Relaxed surfaces of PON (I212121)

Miller indices refer to the conventional cell with roughly a = 4.4 Å, b = 4.8 Å, c = 7.0 Å. A slab's termination, or an adsorbate's site, needn't be the most stable one. Unless it was free, the lattice is the bulk crystal's, which may come from another functional.

A (101) slab (16 N, 16 O and 16 P atoms), relaxed in r2SCAN:
48
Lattice="4.7767 0 0 0 8.3143 0 0 0 28.6747" pbc="T T F"
O 1.488 7.967 6.097
P 1.219 0.415 7.296
N 1.972 1.872 7.522
N 4.44 0.742 7.629
P 3.467 1.874 7.837
O 3.972 3.229 8.503
O 1.705 7.866 8.635
N 4.734 6.592 9.974
P 3.75 3.305 10.129
P 1.18 7.553 10.071
N 2.729 2.143 10.354
O 3.089 4.716 10.36
O 0.655 0.67 10.628
N 0.332 3.223 10.886
P 3.565 6.17 10.897
N 2.328 7.098 11.039
P 1.338 2.032 11.053
O 4.094 5.844 12.377
O 1.685 1.853 12.587
N 4.504 0.697 13.714
N 2.366 4.636 13.853
P 3.53 5.684 13.865
P 0.991 1.576 13.982
O 2.877 7.101 14.208
O 0.489 3.009 14.466
P 3.379 0.22 14.693
P 1.142 4.426 14.81
N 4.754 5.474 14.822
N 2.115 1.098 14.96
O 4.074 8.257 16.087
O 1.705 4.266 16.297
N 4.716 3.012 17.636
P 3.727 8.078 17.622
P 1.176 3.94 17.778
N 2.72 6.886 17.789
O 3.043 1.126 18.047
O 0.7 5.394 18.315
N 0.34 7.967 18.32
P 1.362 6.805 18.545
P 3.568 2.557 18.603
N 2.346 3.518 18.701
O 4.093 2.244 20.04
O 1.584 6.881 20.171
P 1.078 8.235 20.838
N 2.051 1.054 21.046
N 4.36 8.237 21.153
P 3.607 1.38 21.378
O 3.876 2.143 22.578

A (101) slab (8 N, 8 O and 8 P atoms), relaxed in r2SCAN with the first 9 atoms held:
24
Lattice="4.7944 0 0 -2.4149 4.1418 0 0 0 27.3366" pbc="T T F"
N 4.313 0.276 11.917
P -0.754 1.811 12.041
O 2.511 2.001 12.458
P 1.577 3.226 12.875
N 0.114 2.689 12.999
O 2.073 3.628 14.337
N 2.249 1.463 15.675
P 1.975 2.997 15.8
O 0.447 3.187 16.217
O 1.357 1.24 6.624
P 1.385 0.801 8.025
N -0.613 3.426 8.28
O -0.105 0.919 8.71
N 2.265 1.732 9.003
P -1.012 2.14 9.065
O -0.657 2.451 10.599
P 1.924 0.267 16.624
N -1.951 3.87 16.766
O 2.422 0.663 18.101
N 0.148 2.627 19.421
P 2.269 0.031 19.552
O 0.733 0.175 19.935
P -0.18 1.439 20.431
N 3.132 0.897 20.539

A (100) slab (10 N, 10 O and 10 P atoms), relaxed in r2SCAN:
30
Lattice="4.7767 0 0 0 7.0236 0 0 0 24.7636" pbc="T T F"
O 2.949 7.014 6.761
N 0.173 1.612 7.302
P 3.581 0.858 7.735
P 1.179 2.287 8.213
N 2.659 2.032 8.477
O 0.62 3.509 9.02
O 4.153 0.044 9.06
N 2.345 5.32 9.519
P 3.563 6.085 10.127
P 1.183 4.525 10.166
N 4.726 5.251 10.778
O 2.978 0.024 11.274
O 1.783 3.533 11.264
N 4.776 1.78 11.738
P 3.583 0.992 12.382
P 1.194 2.557 12.382
N 2.389 1.78 13.026
O 4.187 0.024 13.489
O 0.605 3.533 13.5
N 2.439 5.251 13.986
P 1.206 4.525 14.597
P 3.602 6.085 14.637
N 0.043 5.32 15.244
O 3.012 0.044 15.704
O 1.768 3.509 15.743
N 4.506 2.032 16.287
P 1.209 2.287 16.55
P 3.584 0.858 17.029
N 2.215 1.612 17.462
O 4.216 7.014 18.002

A (001) slab (10 N, 10 O and 10 P atoms), relaxed in r2SCAN:
30
Lattice="4.4494 0 0 0 4.7767 0 0 0 31.1989" pbc="T T F"
O 1.134 4.011 6.742
P 0.381 3.524 7.884
N 0.541 2.056 8.36
N 3.866 4.421 8.765
P 4.377 1.014 9.34
O 3.243 1.707 10.211
O 1.03 0.585 10.423
P 2.185 1.219 11.304
N 1.595 2.471 12.025
N 2.858 0.08 12.14
P 2.225 3.627 12.865
O 3.33 2.998 13.828
O 1.105 4.186 13.856
P 4.436 3.586 14.82
N 3.789 0 15.599
N 0.62 2.388 15.599
P 4.436 1.191 16.379
O 1.105 0.591 17.343
O 3.33 1.779 17.371
P 2.225 1.149 18.334
N 2.858 4.696 19.059
N 1.595 2.306 19.174
P 2.185 3.558 19.895
O 1.03 4.192 20.776
O 3.243 3.069 20.988
P 4.377 3.763 21.859
N 3.866 0.355 22.434
N 0.541 2.721 22.839
P 0.381 1.252 23.315
O 1.134 0.766 24.457
